Relaxed structures: P2/c YTaO4(11-1) on Fm-3m CdO(100)

1 cell of YTaO4(11-1) on 4 of CdO(100), with [101] along [011]; the film is strained by +0.0% and −4.2% in the plane and +2.2% along its normal. The learned potential PET-MAD placed the film on the substrate, for up to three pairs of terminations. DFT then relaxed up to 6 Å on each side of the interface, with the rest of the substrate held and the rest of the film rigid, and the same atoms of each slab alone.

The interface (40 Cd, 88 O, 12 Ta and 12 Y atoms), relaxed in r2SCAN+rVV10:
152
Lattice="-6.6548 0 0 -3.3274 -6.6548 0 0 0 56" pbc="T T F"
Cd -8.318 -4.993 7.296
Cd -4.99 -4.993 7.296
O -6.655 -3.329 7.288
O -3.328 -3.329 7.288
Cd -4.99 -1.665 7.296
Cd -1.663 -1.665 7.296
O -3.328 -0.001 7.288
O 0 -0.001 7.288
O -8.322 -4.993 9.632
O -4.995 -4.993 9.632
Cd -6.657 -3.33 9.62
Cd -3.33 -3.33 9.62
O -4.995 -1.666 9.632
O -1.668 -1.666 9.632
Cd -3.33 -0.002 9.62
Cd -0.003 -0.002 9.62
Cd -8.319 -4.991 11.96
Cd -4.991 -4.991 11.96
O -6.655 -3.327 11.96
O -3.327 -3.327 11.96
Cd -4.991 -1.664 11.96
Cd -1.664 -1.664 11.96
O -3.327 0 11.96
O 0 0 11.96
O -8.319 -4.991 14.313
O -4.991 -4.991 14.313
Cd -6.655 -3.327 14.313
Cd -3.327 -3.327 14.313
O -4.991 -1.664 14.313
O -1.664 -1.664 14.313
Cd -3.327 0 14.313
Cd 0 0 14.313
Cd -8.319 -4.991 16.666
Cd -4.991 -4.991 16.666
O -6.655 -3.327 16.666
O -3.327 -3.327 16.666
Cd -4.991 -1.664 16.666
Cd -1.664 -1.664 16.666
O -3.327 0 16.666
O 0 0 16.666
O -8.319 -4.991 19.019
O -4.991 -4.991 19.019
Cd -6.655 -3.327 19.019
Cd -3.327 -3.327 19.019
O -4.991 -1.664 19.019
O -1.664 -1.664 19.019
Cd -3.327 0 19.019
Cd 0 0 19.019
Cd -8.319 -4.991 21.371
Cd -4.991 -4.991 21.371
O -6.655 -3.327 21.371
O -3.327 -3.327 21.371
Cd -4.991 -1.664 21.371
Cd -1.664 -1.664 21.371
O -3.327 0 21.371
O 0 0 21.371
O -8.319 -4.991 23.724
O -4.991 -4.991 23.724
Cd -6.655 -3.327 23.724
Cd -3.327 -3.327 23.724
O -4.991 -1.664 23.724
O -1.664 -1.664 23.724
Cd -3.327 0 23.724
Cd 0 0 23.724
O -6.639 -6.594 26.034
Cd -4.988 -5.005 26.032
Cd -5.008 -1.641 26.044
Cd -1.654 -1.643 25.993
O -3.342 -6.587 26.094
Cd -8.319 -5.019 26.134
O -6.641 -3.401 26.089
O -3.349 -3.405 26.065
O -5.037 -1.696 28.245
O -1.767 -1.601 28.163
Cd -3.329 -3.299 28.329
Cd -6.763 -3.231 28.405
Cd -3.272 -0.021 28.413
O -8.099 -5.113 28.628
Cd -6.59 -0.1 28.626
O -4.698 -5.078 29.138
O -3.039 -3.475 30.476
O -6.35 -3.379 30.581
O -0.976 -0.99 30.656
O -4.96 -0.578 31.047
Ta -4.685 -4.561 31.099
Y -8.066 -4.88 31.403
O -6.048 -5.832 31.48
Y -2.962 -1.484 31.538
Ta -6.305 -1.736 31.701
O -3.433 -5.4 32.241
O -4.759 -2.968 32.394
O -7.982 -2.835 32.598
O -6.417 -1.23 33.608
O -7.742 -5.396 33.723
O -3.068 -1.123 33.76
O -5.13 -4.896 34.446
Ta -1.442 -2.311 34.492
Y -3.117 -5.798 34.581
Y -4.788 -2.624 34.72
Ta -6.462 -6.117 34.872
O -2.775 -3.537 34.893
O -6.802 -3.087 35.566
O -1.514 -0.652 35.591
O -4.801 -0.502 35.738
O -6.545 -5.618 36.806
O -3.167 -5.473 36.952
O -4.516 -3.083 36.994
O -1.901 -2.623 37.672
Ta -4.884 -0.027 37.672
Y -6.541 -3.53 37.837
Y -1.569 -0.342 37.933
Ta -3.226 -3.846 38.097
O -6.208 -1.248 38.102
O -8.271 -5.054 38.815
O -3.595 -0.785 38.778
O -4.889 -4.91 38.965
O -3.306 -3.371 40.032
O -6.582 -3.226 40.178
O -1.277 -0.836 40.22
Ta -4.972 -4.434 40.898
O -5.317 -0.376 40.898
Y -3.302 -1.283 41.063
Y -8.312 -4.749 41.159
O -6.297 -5.656 41.328
Ta -6.642 -1.599 41.323
O -3.683 -5.192 42.004
O -5.032 -2.807 42.041
O -1.65 -2.663 42.191
O -6.721 -1.123 43.259
O -8.019 -5.244 43.447
O -3.343 -0.978 43.404
O -5.41 -4.763 44.133
Ta -1.745 -2.179 44.125
Y -3.389 -5.69 44.273
Y -5.079 -2.463 44.388
O -3.056 -3.411 44.55
Ta -6.736 -5.991 44.568
O -7.118 -2.906 45.267
O -1.821 -0.563 45.276
O -5.053 -0.356 45.467
O -6.755 -5.451 46.487
O -3.539 -5.397 46.548
O -4.777 -2.859 46.574
Ta -8.439 -6.537 47.452
Y -6.782 -3.357 47.526
Y -1.857 -0.222 47.547
Ta -3.548 -3.81 47.623
O -2.166 -2.444 47.595
O -6.502 -1.056 47.998
O -8.543 -4.855 48.372
O -3.789 -0.574 48.477
O -4.939 -4.352 48.73

The strained slab of P2/c YTaO4(11-1) alone (48 O, 12 Ta and 12 Y atoms), relaxed in r2SCAN+rVV10:
72
Lattice="-6.6548 0 0 -3.3274 -6.6548 0 0 0 32" pbc="T T F"
O -3.235 -3.931 6.781
O -1.064 -1.066 7.032
O -6.288 -3.446 7.122
O -5.01 -0.599 7.506
O -6.018 -5.862 7.903
Ta -4.635 -4.494 7.871
Y -3.006 -1.444 7.938
Y -8.059 -4.949 7.968
Ta -6.403 -1.772 8.053
O -3.406 -5.442 8.924
O -8.08 -2.855 9.007
O -4.65 -2.911 8.953
O -6.456 -1.291 10.036
O -7.723 -5.394 10.225
O -3.041 -1.089 10.213
O -5.131 -4.886 10.94
Ta -1.446 -2.307 10.928
Y -3.107 -5.831 11.112
Y -4.796 -2.603 11.229
Ta -6.441 -6.121 11.372
O -2.777 -3.534 11.363
O -6.82 -3.071 12.049
O -1.515 -0.662 12.081
O -4.798 -0.508 12.238
O -6.542 -5.624 13.306
O -3.164 -5.479 13.451
O -4.512 -3.089 13.494
O -1.898 -2.629 14.171
Ta -4.88 -0.032 14.172
Y -6.537 -3.536 14.337
Y -1.566 -0.347 14.433
Ta -3.223 -3.852 14.597
O -6.205 -1.254 14.602
O -8.268 -5.059 15.314
O -3.591 -0.79 15.278
O -4.886 -4.915 15.464
O -3.302 -3.376 16.532
O -6.579 -3.231 16.678
O -1.273 -0.842 16.72
Ta -4.969 -4.44 17.398
O -5.314 -0.382 17.398
Y -3.298 -1.288 17.563
Y -8.309 -4.755 17.659
O -6.293 -5.661 17.828
Ta -6.638 -1.604 17.823
O -3.679 -5.198 18.504
O -5.028 -2.812 18.541
O -1.646 -2.668 18.691
O -6.718 -1.129 19.759
O -8.016 -5.249 19.947
O -3.34 -0.984 19.904
O -5.406 -4.768 20.633
Ta -1.742 -2.185 20.625
Y -3.385 -5.695 20.773
Y -5.075 -2.468 20.888
O -3.053 -3.417 21.049
Ta -6.733 -5.997 21.067
O -7.114 -2.912 21.767
O -1.818 -0.568 21.776
O -5.05 -0.362 21.967
O -6.752 -5.457 22.987
O -3.536 -5.403 23.048
O -4.774 -2.865 23.074
Ta -8.435 -6.543 23.952
Y -6.779 -3.362 24.026
Y -1.854 -0.228 24.047
Ta -3.545 -3.816 24.123
O -2.162 -2.449 24.095
O -6.499 -1.061 24.498
O -8.54 -4.86 24.872
O -3.785 -0.579 24.977
O -4.936 -4.357 25.23
